Relaxed structures from a DFT study of these cases:
- diethyl sulfide adsorbed on bare TiN(100)
- the reaction Et2S → C2H5S* + C2H5* (Et2S = diethyl sulfide) on bare TiN(100)
- the reaction Et2S → C4H9S* + H* (by C-H scission, with the H going to the surface's N; Et2S = diethyl sulfide) on bare TiN(100)
- the reaction Et2S → C4H9S* + H* (by C-H scission, on the surface's metal atoms; Et2S = diethyl sulfide) on bare TiN(100)

They can include metastable forms and reference structures, such as a clean host or a free molecule. Learned potentials proposed many of the starting structures, and made any amorphous part.

A slab (C4H10N52STi52), relaxed in r2SCAN+rVV10 with the first 52 atoms held:
119
Lattice="10.77 0 0 0 10.77 0 0 0 27.5" pbc="T T F"
N 0 0 6
Ti 2.071 0.414 6
N 4.142 0.828 6
Ti 6.214 1.243 6
N 8.285 1.657 6
Ti 10.356 2.071 6
N 1.657 2.485 6
Ti 3.728 2.9 6
N 5.799 3.314 6
Ti 7.87 3.728 6
N 9.942 4.142 6
Ti 1.243 4.557 6
N 3.314 4.971 6
Ti 5.385 5.385 6
N 7.456 5.799 6
Ti 9.527 6.214 6
N 0.828 6.628 6
Ti 2.9 7.042 6
N 4.971 7.456 6
Ti 7.042 7.87 6
N 9.113 8.285 6
Ti 0.414 8.699 6
N 2.485 9.113 6
Ti 4.557 9.527 6
N 6.628 9.942 6
Ti 8.699 10.356 6
Ti 0 0 8.112
N 2.071 0.414 8.112
Ti 4.142 0.828 8.112
N 6.214 1.243 8.112
Ti 8.285 1.657 8.112
N 10.356 2.071 8.112
Ti 1.657 2.485 8.112
N 3.728 2.9 8.112
Ti 5.799 3.314 8.112
N 7.87 3.728 8.112
Ti 9.942 4.142 8.112
N 1.243 4.557 8.112
Ti 3.314 4.971 8.112
N 5.385 5.385 8.112
Ti 7.456 5.799 8.112
N 9.527 6.214 8.112
Ti 0.828 6.628 8.112
N 2.9 7.042 8.112
Ti 4.971 7.456 8.112
N 7.042 7.87 8.112
Ti 9.113 8.285 8.112
N 0.414 8.699 8.112
Ti 2.485 9.113 8.112
N 4.557 9.527 8.112
Ti 6.628 9.942 8.112
N 8.699 10.356 8.112
N 0 0.001 10.241
Ti 2.069 0.432 10.237
N 4.14 0.829 10.237
Ti 6.208 1.242 10.227
N 8.287 1.658 10.241
Ti 10.375 2.074 10.242
N 1.657 2.486 10.241
Ti 3.71 2.895 10.243
N 5.797 3.313 10.242
Ti 7.874 3.728 10.223
N 9.944 4.142 10.241
Ti 1.247 4.54 10.236
N 3.314 4.969 10.243
Ti 5.386 5.384 10.226
N 7.457 5.798 10.241
Ti 9.528 6.214 10.225
N 0.829 6.625 10.242
Ti 2.899 7.038 10.223
N 4.97 7.456 10.241
Ti 7.041 7.871 10.226
N 9.113 8.286 10.24
Ti 0.415 8.701 10.223
N 2.484 9.116 10.241
Ti 4.556 9.529 10.229
N 6.627 9.942 10.241
Ti 8.697 10.358 10.225
Ti 4.147 0.822 12.233
Ti 8.282 1.657 12.233
Ti 5.803 3.316 12.233
Ti 9.939 4.15 12.234
Ti 3.315 4.978 12.238
Ti 7.456 5.8 12.236
Ti 0.828 6.63 12.235
Ti 4.971 7.458 12.236
Ti 9.113 8.281 12.236
Ti 2.484 9.107 12.232
Ti 6.63 9.941 12.236
Ti 10.765 10.763 12.232
Ti 1.656 2.488 12.321
N 2.071 0.401 12.381
N 6.214 1.242 12.399
N 10.344 2.066 12.384
N 3.742 2.905 12.385
N 7.871 3.729 12.396
N 1.24 4.57 12.38
N 5.387 5.387 12.393
N 9.526 6.215 12.393
N 2.9 7.042 12.393
N 7.042 7.871 12.393
N 0.413 8.698 12.394
N 4.556 9.526 12.398
N 8.698 10.355 12.395
H 4.041 1.898 14.744
H 9.638 2.633 14.845
H 3.033 0.452 14.947
H 0.352 0.583 14.944
S 1.8 2.494 14.993
C 3.245 1.449 15.347
C 0.474 1.425 15.636
C 9.955 2.206 15.799
H 9.16 1.545 16.15
H 10.075 3.017 16.519
H 0.809 1.025 16.595
C 3.645 1.408 16.811
H 4.534 0.783 16.931
H 3.874 2.408 17.18
H 2.859 0.985 17.438

A slab (C4H10N52STi52), relaxed in r2SCAN+rVV10 with the first 52 atoms held:
119
Lattice="10.77 0 0 0 10.77 0 0 0 27.5" pbc="T T F"
N 0 0 6
Ti 2.071 0.414 6
N 4.142 0.828 6
Ti 6.214 1.243 6
N 8.285 1.657 6
Ti 10.356 2.071 6
N 1.657 2.485 6
Ti 3.728 2.9 6
N 5.799 3.314 6
Ti 7.87 3.728 6
N 9.942 4.142 6
Ti 1.243 4.557 6
N 3.314 4.971 6
Ti 5.385 5.385 6
N 7.456 5.799 6
Ti 9.527 6.214 6
N 0.828 6.628 6
Ti 2.9 7.042 6
N 4.971 7.456 6
Ti 7.042 7.87 6
N 9.113 8.285 6
Ti 0.414 8.699 6
N 2.485 9.113 6
Ti 4.557 9.527 6
N 6.628 9.942 6
Ti 8.699 10.356 6
Ti 0 0 8.112
N 2.071 0.414 8.112
Ti 4.142 0.828 8.112
N 6.214 1.243 8.112
Ti 8.285 1.657 8.112
N 10.356 2.071 8.112
Ti 1.657 2.485 8.112
N 3.728 2.9 8.112
Ti 5.799 3.314 8.112
N 7.87 3.728 8.112
Ti 9.942 4.142 8.112
N 1.243 4.557 8.112
Ti 3.314 4.971 8.112
N 5.385 5.385 8.112
Ti 7.456 5.799 8.112
N 9.527 6.214 8.112
Ti 0.828 6.628 8.112
N 2.9 7.042 8.112
Ti 4.971 7.456 8.112
N 7.042 7.87 8.112
Ti 9.113 8.285 8.112
N 0.414 8.699 8.112
Ti 2.485 9.113 8.112
N 4.557 9.527 8.112
Ti 6.628 9.942 8.112
N 8.699 10.356 8.112
N 0.003 0 10.24
Ti 2.089 0.42 10.239
N 4.142 0.828 10.239
Ti 6.195 1.239 10.235
N 8.282 1.657 10.242
Ti 10.362 2.071 10.226
N 1.659 2.486 10.237
Ti 3.729 2.881 10.244
N 5.799 3.312 10.243
Ti 7.871 3.727 10.225
N 9.943 4.141 10.24
Ti 1.246 4.555 10.227
N 3.316 4.967 10.242
Ti 5.385 5.381 10.223
N 7.456 5.799 10.241
Ti 9.528 6.214 10.226
N 0.829 6.627 10.241
Ti 2.901 7.045 10.224
N 4.97 7.459 10.242
Ti 7.04 7.871 10.225
N 9.113 8.285 10.24
Ti 0.415 8.699 10.226
N 2.486 9.115 10.239
Ti 4.553 9.546 10.243
N 6.626 9.941 10.243
Ti 8.695 10.357 10.222
Ti 8.287 1.657 12.235
Ti 1.654 2.492 12.236
Ti 5.805 3.317 12.235
Ti 9.939 4.143 12.234
Ti 3.315 4.975 12.235
Ti 7.457 5.8 12.235
Ti 0.828 6.625 12.236
Ti 4.973 7.454 12.234
Ti 9.115 8.283 12.236
Ti 2.479 9.105 12.233
Ti 6.635 9.94 12.237
Ti 10.765 10.769 12.23
Ti 4.141 0.827 12.32
N 2.057 0.407 12.377
N 6.229 1.246 12.375
N 10.353 2.071 12.392
N 3.726 2.913 12.393
N 7.872 3.729 12.392
N 1.242 4.558 12.395
N 5.387 5.386 12.395
N 9.527 6.213 12.394
N 2.9 7.04 12.398
N 7.044 7.869 12.393
N 0.412 8.698 12.396
N 4.56 9.512 12.392
N 8.7 10.355 12.391
H 1.63 1.817 14.545
S 4.282 0.715 14.96
H 3.636 9.257 14.965
H 3.903 2.998 15.132
H 2.209 10.29 15.084
C 1.938 2.195 15.526
C 3.211 10.119 15.488
H 1.556 3.21 15.642
C 3.447 2.17 15.68
H 1.44 1.558 16.259
H 3.742 2.255 16.727
C 3.196 9.894 16.989
H 2.564 9.037 17.232
H 4.201 9.698 17.362
H 2.8 10.76 17.522

A slab (C4H10N52STi52), relaxed in r2SCAN+rVV10 with the first 52 atoms held:
119
Lattice="10.77 0 0 0 10.77 0 0 0 27.5" pbc="T T F"
N 0 0 6
Ti 2.071 0.414 6
N 4.142 0.828 6
Ti 6.214 1.243 6
N 8.285 1.657 6
Ti 10.356 2.071 6
N 1.657 2.485 6
Ti 3.728 2.9 6
N 5.799 3.314 6
Ti 7.87 3.728 6
N 9.942 4.142 6
Ti 1.243 4.557 6
N 3.314 4.971 6
Ti 5.385 5.385 6
N 7.456 5.799 6
Ti 9.527 6.214 6
N 0.828 6.628 6
Ti 2.9 7.042 6
N 4.971 7.456 6
Ti 7.042 7.87 6
N 9.113 8.285 6
Ti 0.414 8.699 6
N 2.485 9.113 6
Ti 4.557 9.527 6
N 6.628 9.942 6
Ti 8.699 10.356 6
Ti 0 0 8.112
N 2.071 0.414 8.112
Ti 4.142 0.828 8.112
N 6.214 1.243 8.112
Ti 8.285 1.657 8.112
N 10.356 2.071 8.112
Ti 1.657 2.485 8.112
N 3.728 2.9 8.112
Ti 5.799 3.314 8.112
N 7.87 3.728 8.112
Ti 9.942 4.142 8.112
N 1.243 4.557 8.112
Ti 3.314 4.971 8.112
N 5.385 5.385 8.112
Ti 7.456 5.799 8.112
N 9.527 6.214 8.112
Ti 0.828 6.628 8.112
N 2.9 7.042 8.112
Ti 4.971 7.456 8.112
N 7.042 7.87 8.112
Ti 9.113 8.285 8.112
N 0.414 8.699 8.112
Ti 2.485 9.113 8.112
N 4.557 9.527 8.112
Ti 6.628 9.942 8.112
N 8.699 10.356 8.112
Ti 2.073 0.413 10.225
N 4.144 0.828 10.24
Ti 6.215 1.241 10.228
N 8.286 1.654 10.241
Ti 10.356 2.067 10.222
N 1.657 2.485 10.24
Ti 3.729 2.899 10.226
N 5.8 3.314 10.241
Ti 7.871 3.732 10.225
N 9.941 4.146 10.241
Ti 1.242 4.557 10.226
N 3.314 4.972 10.241
Ti 5.386 5.386 10.228
N 7.456 5.801 10.237
Ti 9.523 6.233 10.244
N 0.826 6.628 10.243
Ti 2.895 7.043 10.222
N 4.973 7.457 10.24
Ti 7.059 7.875 10.238
N 9.113 8.285 10.239
Ti 0.397 8.695 10.236
N 2.483 9.112 10.243
Ti 4.563 9.528 10.226
N 6.629 9.941 10.237
Ti 8.699 10.337 10.243
N 0 10.768 10.244
Ti 0.005 0.005 12.237
Ti 4.141 0.828 12.235
Ti 8.287 1.661 12.232
Ti 1.658 2.486 12.235
Ti 5.799 3.312 12.236
Ti 9.945 4.139 12.233
Ti 3.315 4.97 12.236
Ti 7.45 5.793 12.232
Ti 0.836 6.627 12.238
Ti 4.963 7.456 12.23
Ti 2.487 9.113 12.236
Ti 6.623 9.942 12.238
Ti 9.111 8.288 12.319
N 2.073 0.415 12.393
N 6.213 1.245 12.394
N 10.358 2.073 12.393
N 3.728 2.899 12.393
N 7.871 3.727 12.399
N 1.245 4.555 12.393
N 5.383 5.384 12.398
N 9.532 6.199 12.385
N 2.9 7.041 12.392
N 7.027 7.866 12.376
N 0.428 8.703 12.38
N 4.554 9.527 12.395
N 8.7 10.371 12.39
H 7.135 10.441 14.562
H 8.432 5.852 14.816
H 7.059 6.967 14.878
S 9.207 8.032 14.96
C 8.015 6.715 15.346
H 6.421 9.036 15.393
C 7.111 9.875 15.498
H 9.231 10.243 15.711
C 8.513 9.438 15.886
H 6.703 10.547 16.256
C 7.86 6.417 16.825
H 8.571 9.179 16.944
H 7.225 5.538 16.956
H 8.826 6.216 17.29
H 7.387 7.243 17.357

A slab (C4H10N52STi52), relaxed in r2SCAN+rVV10 with the first 52 atoms held:
119
Lattice="10.77 0 0 0 10.77 0 0 0 27.5" pbc="T T F"
N 0 0 6
Ti 2.071 0.414 6
N 4.142 0.828 6
Ti 6.214 1.243 6
N 8.285 1.657 6
Ti 10.356 2.071 6
N 1.657 2.485 6
Ti 3.728 2.9 6
N 5.799 3.314 6
Ti 7.87 3.728 6
N 9.942 4.142 6
Ti 1.243 4.557 6
N 3.314 4.971 6
Ti 5.385 5.385 6
N 7.456 5.799 6
Ti 9.527 6.214 6
N 0.828 6.628 6
Ti 2.9 7.042 6
N 4.971 7.456 6
Ti 7.042 7.87 6
N 9.113 8.285 6
Ti 0.414 8.699 6
N 2.485 9.113 6
Ti 4.557 9.527 6
N 6.628 9.942 6
Ti 8.699 10.356 6
Ti 0 0 8.112
N 2.071 0.414 8.112
Ti 4.142 0.828 8.112
N 6.214 1.243 8.112
Ti 8.285 1.657 8.112
N 10.356 2.071 8.112
Ti 1.657 2.485 8.112
N 3.728 2.9 8.112
Ti 5.799 3.314 8.112
N 7.87 3.728 8.112
Ti 9.942 4.142 8.112
N 1.243 4.557 8.112
Ti 3.314 4.971 8.112
N 5.385 5.385 8.112
Ti 7.456 5.799 8.112
N 9.527 6.214 8.112
Ti 0.828 6.628 8.112
N 2.9 7.042 8.112
Ti 4.971 7.456 8.112
N 7.042 7.87 8.112
Ti 9.113 8.285 8.112
N 0.414 8.699 8.112
Ti 2.485 9.113 8.112
N 4.557 9.527 8.112
Ti 6.628 9.942 8.112
N 8.699 10.356 8.112
Ti 2.07 0.413 10.228
N 4.142 0.827 10.24
Ti 6.215 1.241 10.228
N 8.286 1.655 10.241
Ti 10.357 2.065 10.226
N 1.656 2.484 10.24
Ti 3.728 2.899 10.226
N 5.8 3.314 10.24
Ti 7.871 3.733 10.222
N 9.941 4.144 10.243
Ti 1.241 4.554 10.225
N 3.314 4.971 10.24
Ti 5.385 5.386 10.226
N 7.457 5.801 10.243
Ti 9.524 6.231 10.236
N 0.827 6.628 10.244
Ti 2.896 7.042 10.222
N 4.974 7.457 10.242
Ti 7.061 7.875 10.243
N 9.114 8.285 10.239
Ti 0.396 8.699 10.243
N 2.483 9.112 10.242
Ti 4.561 9.526 10.225
N 6.63 9.941 10.237
Ti 8.703 10.339 10.238
N -0.001 10.769 10.238
Ti 0 0.005 12.238
Ti 4.141 0.828 12.235
Ti 8.285 1.664 12.231
Ti 1.656 2.487 12.236
Ti 5.799 3.312 12.236
Ti 9.941 4.141 12.236
Ti 3.315 4.97 12.235
Ti 7.455 5.792 12.239
Ti 0.833 6.623 12.236
Ti 4.967 7.453 12.233
Ti 2.489 9.111 12.233
Ti 6.622 9.948 12.232
Ti 9.116 8.286 12.319
N 2.074 0.415 12.394
N 6.212 1.245 12.398
N 10.356 2.073 12.396
N 3.728 2.899 12.393
N 7.87 3.728 12.392
N 1.244 4.555 12.393
N 5.384 5.383 12.393
N 9.531 6.2 12.379
N 2.901 7.04 12.395
N 7.027 7.866 12.385
N 0.429 8.699 12.391
N 4.556 9.527 12.398
N 8.695 10.37 12.378
H 0.448 10.238 14.584
H 6.675 8.954 14.839
H 7.8 10.319 14.888
S 8.85 8.161 14.956
C 7.548 9.363 15.358
H 9.87 0.165 15.513
C 10.702 10.231 15.548
H 0.295 8.104 15.689
C 10.264 8.819 15.895
H 0.648 10.595 16.288
C 7.268 9.517 16.841
H 10.016 8.727 16.954
H 6.4 10.165 16.984
H 7.058 8.553 17.305
H 8.108 9.975 17.366

A slab (C4H10N52STi52), relaxed in r2SCAN+rVV10 with the first 52 atoms held:
119
Lattice="10.77 0 0 0 10.77 0 0 0 27.5" pbc="T T F"
N 0 0 6
Ti 2.071 0.414 6
N 4.142 0.828 6
Ti 6.214 1.243 6
N 8.285 1.657 6
Ti 10.356 2.071 6
N 1.657 2.485 6
Ti 3.728 2.9 6
N 5.799 3.314 6
Ti 7.87 3.728 6
N 9.942 4.142 6
Ti 1.243 4.557 6
N 3.314 4.971 6
Ti 5.385 5.385 6
N 7.456 5.799 6
Ti 9.527 6.214 6
N 0.828 6.628 6
Ti 2.9 7.042 6
N 4.971 7.456 6
Ti 7.042 7.87 6
N 9.113 8.285 6
Ti 0.414 8.699 6
N 2.485 9.113 6
Ti 4.557 9.527 6
N 6.628 9.942 6
Ti 8.699 10.356 6
Ti 0 0 8.112
N 2.071 0.414 8.112
Ti 4.142 0.828 8.112
N 6.214 1.243 8.112
Ti 8.285 1.657 8.112
N 10.356 2.071 8.112
Ti 1.657 2.485 8.112
N 3.728 2.9 8.112
Ti 5.799 3.314 8.112
N 7.87 3.728 8.112
Ti 9.942 4.142 8.112
N 1.243 4.557 8.112
Ti 3.314 4.971 8.112
N 5.385 5.385 8.112
Ti 7.456 5.799 8.112
N 9.527 6.214 8.112
Ti 0.828 6.628 8.112
N 2.9 7.042 8.112
Ti 4.971 7.456 8.112
N 7.042 7.87 8.112
Ti 9.113 8.285 8.112
N 0.414 8.699 8.112
Ti 2.485 9.113 8.112
N 4.557 9.527 8.112
Ti 6.628 9.942 8.112
N 8.699 10.356 8.112
Ti 2.07 0.413 10.228
N 4.143 0.828 10.241
Ti 6.215 1.243 10.226
N 8.286 1.654 10.241
Ti 10.355 2.067 10.225
N 1.656 2.485 10.241
Ti 3.727 2.9 10.226
N 5.799 3.314 10.24
Ti 7.87 3.732 10.222
N 9.94 4.145 10.241
Ti 1.241 4.558 10.228
N 3.313 4.972 10.241
Ti 5.383 5.386 10.225
N 7.456 5.801 10.244
Ti 9.526 6.232 10.243
N 0.827 6.628 10.238
Ti 2.893 7.041 10.226
N 4.973 7.457 10.243
Ti 7.059 7.874 10.235
N 9.113 8.284 10.239
Ti 0.397 8.695 10.238
N 2.483 9.112 10.241
Ti 4.561 9.527 10.222
N 6.63 9.941 10.243
Ti 8.703 10.337 10.243
N 0 10.768 10.237
Ti 0.006 0.006 12.231
Ti 4.141 0.829 12.236
Ti 8.282 1.661 12.233
Ti 1.657 2.487 12.236
Ti 5.798 3.313 12.236
Ti 9.94 4.139 12.233
Ti 3.315 4.972 12.236
Ti 7.451 5.794 12.236
Ti 0.832 6.629 12.238
Ti 4.97 7.457 12.236
Ti 2.493 9.113 12.231
Ti 6.621 9.943 12.239
Ti 9.114 8.281 12.318
N 2.073 0.415 12.398
N 6.212 1.245 12.393
N 10.356 2.072 12.398
N 3.728 2.9 12.393
N 7.868 3.727 12.394
N 1.243 4.554 12.395
N 5.383 5.384 12.393
N 9.527 6.199 12.39
N 2.901 7.042 12.395
N 7.028 7.867 12.38
N 0.428 8.703 12.377
N 4.556 9.528 12.392
N 8.695 10.371 12.386
H 0.308 6.174 14.575
H 9.805 10.711 14.845
H 0.39 9.574 14.888
S 8.996 8.54 14.957
C 10.208 9.833 15.361
C 0.292 6.682 15.543
H 0.997 7.514 15.522
H 8.935 6.319 15.67
C 9.649 7.117 15.886
H 0.651 5.96 16.28
C 10.367 10.109 16.844
H 9.553 7.357 16.947
H 0.261 0.194 16.987
H 9.407 10.336 17.309
H 0.04 9.26 17.367

A slab (C4H10N52STi52), relaxed in r2SCAN+rVV10 with the first 52 atoms held:
119
Lattice="10.77 0 0 0 10.77 0 0 0 27.5" pbc="T T F"
N 0 0 6
Ti 2.071 0.414 6
N 4.142 0.828 6
Ti 6.214 1.243 6
N 8.285 1.657 6
Ti 10.356 2.071 6
N 1.657 2.485 6
Ti 3.728 2.9 6
N 5.799 3.314 6
Ti 7.87 3.728 6
N 9.942 4.142 6
Ti 1.243 4.557 6
N 3.314 4.971 6
Ti 5.385 5.385 6
N 7.456 5.799 6
Ti 9.527 6.214 6
N 0.828 6.628 6
Ti 2.9 7.042 6
N 4.971 7.456 6
Ti 7.042 7.87 6
N 9.113 8.285 6
Ti 0.414 8.699 6
N 2.485 9.113 6
Ti 4.557 9.527 6
N 6.628 9.942 6
Ti 8.699 10.356 6
Ti 0 0 8.112
N 2.071 0.414 8.112
Ti 4.142 0.828 8.112
N 6.214 1.243 8.112
Ti 8.285 1.657 8.112
N 10.356 2.071 8.112
Ti 1.657 2.485 8.112
N 3.728 2.9 8.112
Ti 5.799 3.314 8.112
N 7.87 3.728 8.112
Ti 9.942 4.142 8.112
N 1.243 4.557 8.112
Ti 3.314 4.971 8.112
N 5.385 5.385 8.112
Ti 7.456 5.799 8.112
N 9.527 6.214 8.112
Ti 0.828 6.628 8.112
N 2.9 7.042 8.112
Ti 4.971 7.456 8.112
N 7.042 7.87 8.112
Ti 9.113 8.285 8.112
N 0.414 8.699 8.112
Ti 2.485 9.113 8.112
N 4.557 9.527 8.112
Ti 6.628 9.942 8.112
N 8.699 10.356 8.112
N 10.765 0.002 10.242
Ti 2.076 0.424 10.212
Ti 6.196 1.242 10.237
N 8.285 1.66 10.246
Ti 10.37 2.1 10.242
Ti 3.714 2.887 10.213
N 5.807 3.317 10.243
Ti 7.91 3.731 10.224
Ti 1.217 4.536 10.237
N 3.311 4.968 10.241
Ti 5.395 5.386 10.226
N 7.461 5.799 10.242
Ti 9.538 6.18 10.229
N 0.83 6.619 10.245
Ti 2.895 7.038 10.223
N 4.969 7.46 10.24
Ti 7.041 7.875 10.231
N 9.112 8.28 10.244
Ti 0.41 8.687 10.233
N 2.481 9.111 10.238
Ti 4.551 9.545 10.241
N 6.622 9.946 10.246
Ti 8.688 10.366 10.221
N 4.136 0.832 10.269
N 1.659 2.481 10.271
N 9.948 4.141 10.252
Ti 8.286 1.66 12.241
Ti 5.803 3.32 12.23
Ti 3.325 4.983 12.226
Ti 7.462 5.798 12.236
Ti 4.971 7.457 12.237
Ti 9.105 8.294 12.233
Ti 2.481 9.103 12.229
Ti 6.611 9.953 12.247
Ti 10.76 10.755 12.228
N 2.033 0.357 12.257
N 3.764 2.952 12.268
N 9.522 6.225 12.342
Ti 0.824 6.624 12.256
Ti 4.117 0.855 12.369
N 6.209 1.254 12.394
N 10.363 2.059 12.396
Ti 1.693 2.459 12.374
N 7.872 3.726 12.368
N 1.264 4.547 12.357
N 5.393 5.392 12.387
N 2.901 7.038 12.386
N 7.04 7.873 12.39
N 0.405 8.692 12.392
N 4.546 9.53 12.406
N 8.689 10.356 12.386
Ti 9.964 4.13 12.519
S 2.982 1.758 14.575
C 10.015 4.416 14.665
H 0.17 6.401 14.668
H 2.132 10.285 14.744
H 0.098 0.99 14.918
H 9.003 4.722 14.965
H 1.29 5.064 15.019
H 10.193 3.439 15.131
C 0.269 5.421 15.176
C 2.121 0.386 15.413
C 0.693 0.725 15.8
H 0.168 5.652 16.244
H 2.71 0.121 16.293
H 0.212 10.653 16.304
H 0.664 1.59 16.466

A slab (C4H10N52STi52), relaxed in r2SCAN+rVV10 with the first 52 atoms held:
119
Lattice="10.77 0 0 0 10.77 0 0 0 27.5" pbc="T T F"
N 0 0 6
Ti 2.071 0.414 6
N 4.142 0.828 6
Ti 6.214 1.243 6
N 8.285 1.657 6
Ti 10.356 2.071 6
N 1.657 2.485 6
Ti 3.728 2.9 6
N 5.799 3.314 6
Ti 7.87 3.728 6
N 9.942 4.142 6
Ti 1.243 4.557 6
N 3.314 4.971 6
Ti 5.385 5.385 6
N 7.456 5.799 6
Ti 9.527 6.214 6
N 0.828 6.628 6
Ti 2.9 7.042 6
N 4.971 7.456 6
Ti 7.042 7.87 6
N 9.113 8.285 6
Ti 0.414 8.699 6
N 2.485 9.113 6
Ti 4.557 9.527 6
N 6.628 9.942 6
Ti 8.699 10.356 6
Ti 0 0 8.112
N 2.071 0.414 8.112
Ti 4.142 0.828 8.112
N 6.214 1.243 8.112
Ti 8.285 1.657 8.112
N 10.356 2.071 8.112
Ti 1.657 2.485 8.112
N 3.728 2.9 8.112
Ti 5.799 3.314 8.112
N 7.87 3.728 8.112
Ti 9.942 4.142 8.112
N 1.243 4.557 8.112
Ti 3.314 4.971 8.112
N 5.385 5.385 8.112
Ti 7.456 5.799 8.112
N 9.527 6.214 8.112
Ti 0.828 6.628 8.112
N 2.9 7.042 8.112
Ti 4.971 7.456 8.112
N 7.042 7.87 8.112
Ti 9.113 8.285 8.112
N 0.414 8.699 8.112
Ti 2.485 9.113 8.112
N 4.557 9.527 8.112
Ti 6.628 9.942 8.112
N 8.699 10.356 8.112
N 0.002 0.002 10.237
Ti 2.078 0.44 10.248
N 4.138 0.828 10.243
Ti 6.189 1.238 10.233
N 8.286 1.658 10.238
Ti 10.39 2.075 10.233
Ti 3.706 2.873 10.248
N 5.795 3.311 10.239
Ti 7.873 3.728 10.215
N 9.942 4.141 10.238
Ti 1.248 4.539 10.22
N 3.316 4.968 10.24
Ti 5.389 5.38 10.214
N 7.456 5.797 10.234
Ti 9.526 6.212 10.218
N 0.829 6.624 10.235
Ti 2.899 7.048 10.229
N 4.97 7.458 10.237
Ti 7.04 7.866 10.215
N 9.113 8.283 10.235
Ti 0.419 8.706 10.229
N 2.483 9.12 10.241
Ti 4.545 9.548 10.242
N 6.627 9.94 10.238
Ti 8.701 10.356 10.224
N 1.66 2.489 10.261
Ti 8.263 1.666 12.227
Ti 5.811 3.333 12.228
Ti 9.914 4.144 12.232
Ti 3.334 4.998 12.232
Ti 7.455 5.798 12.229
Ti 0.817 6.611 12.227
Ti 4.988 7.452 12.23
Ti 9.11 8.261 12.23
Ti 2.494 9.014 12.233
Ti 6.654 9.928 12.234
Ti 10.666 10.743 12.221
Ti 4.252 0.833 12.316
N 2.06 0.354 12.427
N 6.235 1.249 12.387
N 10.344 2.066 12.373
Ti 1.639 2.615 12.415
N 3.738 2.916 12.363
N 7.872 3.733 12.386
N 1.236 4.571 12.395
N 5.392 5.386 12.39
N 9.521 6.211 12.389
N 2.905 7.032 12.409
N 7.044 7.863 12.387
N 0.408 8.693 12.394
N 4.563 9.508 12.39
N 8.689 10.348 12.402
H 2.01 0.726 13.393
C 1.71 2.332 14.67
S 4.172 0.936 14.943
H 1.192 3.257 14.961
H 2.28 10.205 15.007
H 1.07 1.526 15.062
H 3.651 3.192 15.096
H 3.844 9.411 15.186
C 3.049 2.323 15.378
C 3.242 10.256 15.528
H 2.997 2.315 16.473
C 3.038 10.226 17.032
H 2.547 9.294 17.321
H 2.406 0.28 17.363
H 3.992 10.292 17.557

A slab (C4H10N52STi52), relaxed in r2SCAN+rVV10 with the first 52 atoms held:
119
Lattice="10.77 0 0 0 10.77 0 0 0 27.5" pbc="T T F"
N 0 0 6
Ti 2.071 0.414 6
N 4.142 0.828 6
Ti 6.214 1.243 6
N 8.285 1.657 6
Ti 10.356 2.071 6
N 1.657 2.485 6
Ti 3.728 2.9 6
N 5.799 3.314 6
Ti 7.87 3.728 6
N 9.942 4.142 6
Ti 1.243 4.557 6
N 3.314 4.971 6
Ti 5.385 5.385 6
N 7.456 5.799 6
Ti 9.527 6.214 6
N 0.828 6.628 6
Ti 2.9 7.042 6
N 4.971 7.456 6
Ti 7.042 7.87 6
N 9.113 8.285 6
Ti 0.414 8.699 6
N 2.485 9.113 6
Ti 4.557 9.527 6
N 6.628 9.942 6
Ti 8.699 10.356 6
Ti 0 0 8.112
N 2.071 0.414 8.112
Ti 4.142 0.828 8.112
N 6.214 1.243 8.112
Ti 8.285 1.657 8.112
N 10.356 2.071 8.112
Ti 1.657 2.485 8.112
N 3.728 2.9 8.112
Ti 5.799 3.314 8.112
N 7.87 3.728 8.112
Ti 9.942 4.142 8.112
N 1.243 4.557 8.112
Ti 3.314 4.971 8.112
N 5.385 5.385 8.112
Ti 7.456 5.799 8.112
N 9.527 6.214 8.112
Ti 0.828 6.628 8.112
N 2.9 7.042 8.112
Ti 4.971 7.456 8.112
N 7.042 7.87 8.112
Ti 9.113 8.285 8.112
N 0.414 8.699 8.112
Ti 2.485 9.113 8.112
N 4.557 9.527 8.112
Ti 6.628 9.942 8.112
N 8.699 10.356 8.112
Ti 2.04 0.411 10.226
N 4.142 0.828 10.242
Ti 6.248 1.248 10.227
N 8.286 1.657 10.237
Ti 10.33 2.042 10.234
N 1.65 2.481 10.246
Ti 3.732 2.897 10.228
N 5.802 3.314 10.243
Ti 7.877 3.705 10.226
N 9.942 4.137 10.246
Ti 1.241 4.549 10.228
N 3.314 4.968 10.24
Ti 5.388 5.388 10.229
N 7.46 5.799 10.246
Ti 9.527 6.227 10.243
N 0.825 6.628 10.243
Ti 2.892 7.039 10.233
N 4.975 7.459 10.241
Ti 7.062 7.883 10.232
Ti 0.392 8.714 10.225
N 2.481 9.113 10.237
Ti 4.559 9.53 10.224
N 6.635 9.945 10.247
Ti 8.721 10.375 10.245
N 9.113 8.292 10.251
N 10.768 10.768 10.257
Ti 4.142 0.828 12.228
Ti 1.659 2.482 12.24
Ti 5.8 3.313 12.24
Ti 9.938 4.141 12.24
Ti 3.315 4.968 12.236
Ti 7.455 5.807 12.237
Ti 0.831 6.618 12.246
Ti 4.973 7.461 12.235
Ti 2.491 9.113 12.224
Ti 6.623 9.945 12.244
Ti 9.122 8.274 12.338
N 0.44 8.678 12.293
N 8.683 10.372 12.328
Ti 10.767 0.006 12.448
N 2.077 0.416 12.377
N 6.196 1.243 12.354
N 10.361 2.073 12.383
N 3.729 2.899 12.389
N 7.865 3.743 12.353
N 1.246 4.55 12.389
N 5.386 5.387 12.39
N 9.527 6.205 12.392
N 2.903 7.042 12.392
N 7.036 7.874 12.387
N 4.555 9.53 12.387
Ti 8.274 1.667 12.46
H 8.164 1.724 14.209
C 10.743 10.247 14.616
H 10.769 6.27 14.651
H 0.9 9.665 14.709
S 9.406 9.049 14.825
H 1.226 7.517 15.018
C 0.404 6.924 15.43
H 0.802 1.232 15.533
H 9.805 1.183 15.558
C 10.705 0.575 15.667
C 10.073 7.809 15.99
H 0.823 6.283 16.209
H 9.217 7.21 16.307
H 10.744 0.197 16.697
H 10.422 8.369 16.861
